Relaxed crystal structures

CdAlSiAs3 (C2221), relaxed in r2SCAN+rVV10:
{"group": "C222_1", "cell": {"a": 5.876, "b": 16.57, "c": 5.739}, "sites": [["Cd", "4b", 0, 0.0884, 0.25], ["Al", "4b", 0, 0.7458, 0.25], ["Si", "4b", 0, 0.4188, 0.25], ["As", "4a", 0.7223, 0, 0], ["As", "8c", 0.2328, 0.3312, 0.4689]]}

CdZnSi2As4 (I-42m), relaxed in r2SCAN+rVV10:
{"group": "I-42m", "cell": {"a": 5.543, "c": 11.692}, "sites": [["Cd", "2a", 0, 0, 0], ["Zn", "2b", 0, 0, 0.5], ["Si", "4d", 0, 0.5, 0.25], ["As", "8i", 0.2622, 0.2622, 0.1326]]}
